Relaxed point defects in In3GaAs4 (P-43m)

Each is one defect in a periodic cell, named by the atoms that it adds and removes. Nearby atoms may have rearranged, and its site needn't be the most stable one. Unless it was free, the lattice is the bulk crystal's, which may come from another functional.

One interstitial N atom (As24Ga6In18N, charge -3), loosely relaxed in r2SCAN+rVV10:
49
Lattice="-5.9729 -5.9729 5.9729 -5.9729 5.9729 5.9729 -5.9729 0 -11.9458" pbc="T T T"
In -8.979 -0.083 -8.929
As -7.396 1.451 -7.509
As -10.433 -1.523 -7.28
Ga -11.915 -0.025 -5.972
Ga -5.94 0.085 -6.043
In -8.951 2.899 -6.003
In -8.765 -3.195 -5.756
As -10.711 -4.594 -4.606
As -7.358 -1.239 -4.604
As -4.475 1.45 -4.584
As -10.505 1.416 -4.535
In -11.864 -2.924 -2.984
In -8.968 -0.052 -2.951
In -3.069 -0.094 -3.017
In -5.931 2.908 -2.987
In -11.882 3.071 -3.04
As -13.36 1.478 -1.617
As -4.68 -1.52 -1.516
As -10.426 4.674 -1.538
As -16.481 -1.423 -1.403
As -7.38 1.417 -1.419
As -10.593 -1.328 -1.337
In -8.945 -2.922 -0.057
In -8.937 3.053 -0.089
Ga -5.941 -0.016 0.002
Ga -0.143 0.001 -0.041
Ga -12.362 0.458 0.438
As -13.368 -1.612 1.43
As -4.509 1.41 1.447
As -10.31 1.473 1.444
As -7.347 -1.454 1.457
As -7.383 4.475 1.481
N -13.506 1.548 1.558
In -14.744 0.196 2.778
In -12.168 2.79 2.78
In -5.92 -2.977 3.04
In -8.892 -0.025 3.002
In -5.937 2.95 3.027
As -7.479 -4.568 4.443
As -10.534 -1.415 4.549
As -7.385 1.417 4.581
As -13.332 1.383 4.719
In -8.964 -3.008 5.936
In -9.042 2.972 5.908
Ga -11.946 -0.008 6.099
As -7.477 4.493 7.344
As -7.4 -1.468 7.362
As -10.488 1.418 7.448
In -8.926 -0.04 8.926

One interstitial N atom (As24Ga6In18N, charge -1), loosely relaxed in r2SCAN+rVV10:
49
Lattice="-5.9729 -5.9729 5.9729 -5.9729 5.9729 5.9729 -5.9729 0 -11.9458" pbc="T T T"
As -10.533 -1.489 -7.359
As -7.442 1.379 -7.393
In -8.767 -2.925 -6.025
Ga -11.931 0.007 -5.959
Ga -5.882 0.062 -6.002
In -8.946 2.992 -5.982
N -11.674 -4.588 -4.688
As -7.277 -1.35 -4.571
As -10.471 1.422 -4.548
As -9.973 -4.129 -4.113
In -12.155 -3.084 -3.106
In -3.023 -0.058 -3.073
In -5.964 -2.963 -2.968
In -8.962 -0.079 -3.002
In -5.932 2.942 -2.999
In -11.914 2.993 -3.031
In -14.941 0.01 -2.919
As -10.601 -1.462 -1.49
As -13.287 1.421 -1.46
As -7.393 1.392 -1.46
As -10.473 4.545 -1.467
As -4.531 -1.423 -1.412
As -16.514 -1.341 -1.308
In -8.939 -2.946 -0.102
Ga -11.843 0.021 0.008
Ga -5.942 0.037 0.03
In -8.94 2.957 -0.036
Ga -0.201 0.082 0.067
As -10.44 -4.504 1.376
As -13.279 -1.479 1.391
As -7.391 -1.431 1.402
As -7.379 4.496 1.414
As -10.48 1.461 1.469
As -4.514 1.457 1.482
In -6.01 -2.997 2.998
In -14.736 -0.089 3.029
In -3.01 -0.083 3.001
In -8.935 -0.023 2.981
In -5.925 3.045 3.052
As -7.509 -4.576 4.434
As -10.507 -1.441 4.538
As -7.38 1.424 4.529
As -13.279 1.414 4.598
In -8.941 -3.01 5.947
Ga -11.896 -0.018 6.019
In -8.998 2.905 5.965
As -7.468 -1.372 7.378
As -7.487 4.447 7.394
As -10.52 1.412 7.462

One interstitial N atom (As24Ga6In18N, charge +1, atomic moments summing to 1.2 μB), loosely relaxed in r2SCAN+rVV10:
49
Lattice="-5.9729 -5.9729 5.9729 -5.9729 5.9729 5.9729 -5.9729 0 -11.9458" pbc="T T T"
As -7.46 1.5 -7.4
In -9.059 -2.965 -6.022
Ga -6.082 0.017 -5.987
In -8.984 3.068 -5.924
As -10.622 -4.499 -4.61
As -7.516 -1.416 -4.566
As -10.552 1.454 -4.572
As -4.648 1.418 -4.536
In -5.773 -2.778 -3.215
In -2.927 0.095 -3.061
In -12.026 -2.956 -3.036
In -9.026 0.036 -2.99
In -11.981 3.01 -3.028
In -14.867 -0.015 -2.94
N -8.45 -4.371 -1.571
As -10.689 -1.316 -1.49
As -4.457 -1.338 -1.484
As -7.422 1.438 -1.481
As -13.411 1.506 -1.422
As -10.602 4.554 -1.409
In -9.288 -2.965 -0.107
Ga -6.001 -0.008 -0.065
In -8.958 3.007 -0.078
Ga -12.04 0.087 0.018
As -7.456 -1.535 1.257
As -1.466 -1.41 1.394
As -10.465 1.423 1.375
As -4.574 1.419 1.38
As -7.404 4.547 1.384
As -13.446 -1.289 1.525
In -5.972 -2.971 2.891
In -8.887 -0.039 2.896
In -5.96 2.994 2.946
In -12.005 -2.937 2.97
In -3.002 0.039 2.965
In -15.147 0.102 3.01
As -7.364 -4.508 4.481
As -10.428 -1.481 4.465
As -4.587 -1.397 4.471
As -7.403 1.436 4.47
As -12.685 1.717 4.816
In -8.942 -3.043 5.943
Ga -5.997 0.019 5.926
In -8.947 2.982 5.911
Ga -6.01 5.963 5.918
Ga -11.674 -0.193 6.11
As -7.446 -1.409 7.344
As -10.402 1.425 7.443
As -10.526 -1.42 10.488

One interstitial N atom (As24Ga6In18N, charge +3), loosely relaxed in r2SCAN+rVV10:
49
Lattice="-5.9729 -5.9729 5.9729 -5.9729 5.9729 5.9729 -5.9729 0 -11.9458" pbc="T T T"
As -7.434 1.317 -7.458
As -10.453 -1.54 -7.338
Ga -5.505 0.24 -6.447
In -8.932 2.946 -5.992
In -8.87 -3.015 -5.842
As -10.474 1.292 -4.586
As -10.494 -4.617 -4.536
As -7.455 -0.141 -4.457
As -4.492 1.306 -4.513
N -7.562 -1.872 -4.36
In -11.987 -3.054 -3.094
In -6.086 -3.027 -3.077
In -12.018 2.897 -3.067
In -2.916 -0.184 -2.981
In -14.964 -0.034 -2.947
In -9.521 0.117 -2.455
As -4.581 -1.553 -1.51
As -7.35 1.262 -1.514
As -10.453 4.348 -1.523
As -13.367 1.394 -1.388
As -10.707 -1.716 -1.213
Ga -5.929 -0.154 -0.004
In -8.895 2.883 0.012
In -8.821 -3.061 0.06
Ga -12.021 -0.054 0.076
As -4.523 1.314 1.402
As -10.543 1.391 1.408
As -7.326 4.435 1.386
As -13.405 -1.513 1.458
As -7.373 -1.472 1.502
In -3.009 -0.178 2.935
In -5.933 -3.077 3.024
In -11.915 -3.013 2.955
In -14.928 -0.074 2.975
In -8.997 -0.05 3
In -5.94 2.859 2.966
As -7.394 -4.639 4.522
As -10.494 -1.53 4.545
As -7.39 1.341 4.527
As -13.379 1.352 4.511
As -4.539 4.437 4.526
Ga -11.902 -0.059 5.94
Ga -5.998 -0.132 5.939
In -8.985 2.871 5.912
Ga -5.942 5.903 5.935
In -8.943 -3.099 5.964
As -7.407 4.453 7.314
As -7.462 -1.469 7.407
As -10.514 1.368 7.398

One interstitial N atom (As24Ga6In18N, charge -2, atomic moments summing to 0.6 μB), loosely relaxed in r2SCAN+rVV10:
49
Lattice="-5.9729 -5.9729 5.9729 -5.9729 5.9729 5.9729 -5.9729 0 -11.9458" pbc="T T T"
In -8.964 -0.077 -8.953
As -7.377 1.44 -7.515
As -10.437 -1.504 -7.311
Ga -11.92 -0.025 -5.985
Ga -5.931 0.087 -6.035
In -8.947 2.889 -6.021
In -8.762 -3.123 -5.809
As -10.622 -4.595 -4.604
As -7.368 -1.231 -4.59
As -4.479 1.449 -4.569
As -10.507 1.413 -4.55
In -11.829 -2.931 -2.984
In -3.05 -0.087 -3.011
In -5.938 2.905 -2.968
In -11.878 3.066 -3.048
In -8.989 -0.038 -2.94
As -13.365 1.48 -1.615
As -4.663 -1.507 -1.502
As -10.442 4.654 -1.518
As -16.465 -1.444 -1.433
As -7.402 1.416 -1.404
As -10.603 -1.322 -1.332
Ga -0.075 -0.016 -0.065
In -8.966 3.043 -0.067
In -8.967 -2.91 -0.044
Ga -5.965 -0.018 0.01
Ga -12.39 0.429 0.416
As -13.372 -1.622 1.428
As -4.515 1.403 1.435
As -7.371 -1.444 1.463
As -10.389 1.47 1.46
As -7.389 4.487 1.462
N -13.526 1.551 1.567
In -14.74 0.133 2.834
In -12.171 2.856 2.838
In -5.928 -2.977 3.032
In -8.929 -0.028 3.014
In -5.948 2.947 3.004
As -7.451 -4.576 4.462
As -10.533 -1.434 4.563
As -7.394 1.418 4.561
As -13.352 1.394 4.715
In -8.952 -3.02 5.946
In -9.026 2.973 5.912
Ga -11.932 -0.005 6.081
As -7.442 4.511 7.33
As -7.377 -1.478 7.364
As -10.485 1.421 7.444
In -8.921 -0.049 8.914

One interstitial N atom (As24Ga6In18N, atomic moments summing to 0.6 μB), loosely relaxed in r2SCAN+rVV10:
49
Lattice="-5.9729 -5.9729 5.9729 -5.9729 5.9729 5.9729 -5.9729 0 -11.9458" pbc="T T T"
As -7.411 1.397 -7.444
As -10.559 4.606 -7.273
In -8.756 -2.773 -6.049
Ga -5.86 0.087 -6.022
In -8.947 2.97 -5.999
Ga -11.964 0.025 -5.944
N -11.589 -4.467 -4.876
As -7.245 -1.311 -4.549
As -10.478 1.418 -4.545
As -9.924 -4.195 -4.168
In -12.077 -3.008 -3.097
In -3.016 -0.065 -3.05
In -8.94 -0.039 -2.995
In -5.907 2.919 -2.987
In -11.925 2.952 -2.996
In -14.98 0.014 -2.904
As -10.551 -1.454 -1.489
As -10.484 4.528 -1.463
As -4.545 -1.429 -1.416
As -13.346 1.422 -1.407
As -7.386 1.406 -1.44
In -8.914 -2.948 -0.076
Ga -11.87 0.002 0.006
Ga -5.951 0.024 0.032
In -8.939 2.963 -0.017
Ga -0.23 -0.006 0.084
As -10.417 -4.507 1.379
As -13.257 -1.533 1.373
As -7.38 -1.439 1.426
As -7.381 4.505 1.419
As -10.478 1.432 1.451
As -4.532 1.461 1.473
In -6.018 -3.033 3.015
In -14.717 -0.184 3.021
In -3.042 -0.053 3.004
In -8.941 -0.032 2.987
In -11.923 2.982 2.989
In -5.95 3.03 3.047
As -7.509 -4.591 4.489
As -10.511 -1.442 4.541
As -7.402 1.429 4.535
As -4.604 -1.456 4.579
As -13.311 1.405 4.562
In -8.954 -2.996 5.966
Ga -11.914 -0.016 6.003
In -9.009 2.922 5.962
As -7.479 -1.363 7.403
As -10.531 1.413 7.45
As -7.506 4.433 7.454

One interstitial N atom (As24Ga6In18N, charge +2, atomic moments summing to 0.6 μB), loosely relaxed in r2SCAN+rVV10:
49
Lattice="-5.9729 -5.9729 5.9729 -5.9729 5.9729 5.9729 -5.9729 0 -11.9458" pbc="T T T"
As -7.187 1.224 -7.581
In -8.961 -2.899 -5.976
In -8.965 2.005 -5.981
Ga -11.979 -5.726 -5.878
Ga -5.856 -0.089 -5.947
As -10.547 -4.336 -4.473
As -7.402 -1.391 -4.518
As -4.562 1.439 -4.521
As -10.729 1.212 -4.373
In -14.829 0.204 -3.071
In -12.027 -2.784 -2.952
In -2.96 0.033 -2.965
In -11.845 3.182 -3.027
In -5.958 -2.894 -2.939
In -8.955 -0.062 -2.869
As -7.384 1.486 -1.473
As -13.341 1.643 -1.503
As -4.509 -1.363 -1.395
As -10.347 4.52 -1.378
As -10.562 -1.402 -1.313
As -16.199 -1.122 -1.166
Ga -11.916 0.246 -0.097
In -8.971 -3 0.045
N -14.94 -1.821 0.02
Ga -5.973 0.064 -0.006
In -8.809 2.977 0.106
As -13.656 -1.126 1.174
As -7.425 -1.371 1.387
As -10.522 1.524 1.467
As -4.558 1.483 1.462
As -7.274 4.554 1.572
In -12.145 -2.909 2.759
In -5.971 -2.89 2.937
In -2.979 -0.061 2.855
In -8.97 0.032 2.952
In -15.025 0.206 3.069
In -5.761 3.063 3.212
As -10.635 -1.409 4.392
As -7.387 -4.442 4.499
As -4.535 -1.378 4.514
As -7.379 1.441 4.518
As -13.341 1.484 4.57
In -9.109 -2.996 5.857
Ga -6.096 -0.094 5.943
In -8.948 2.97 5.923
Ga -11.944 -0.013 5.97
As -7.572 -1.459 7.35
As -7.346 4.557 7.284
As -10.545 1.479 7.374
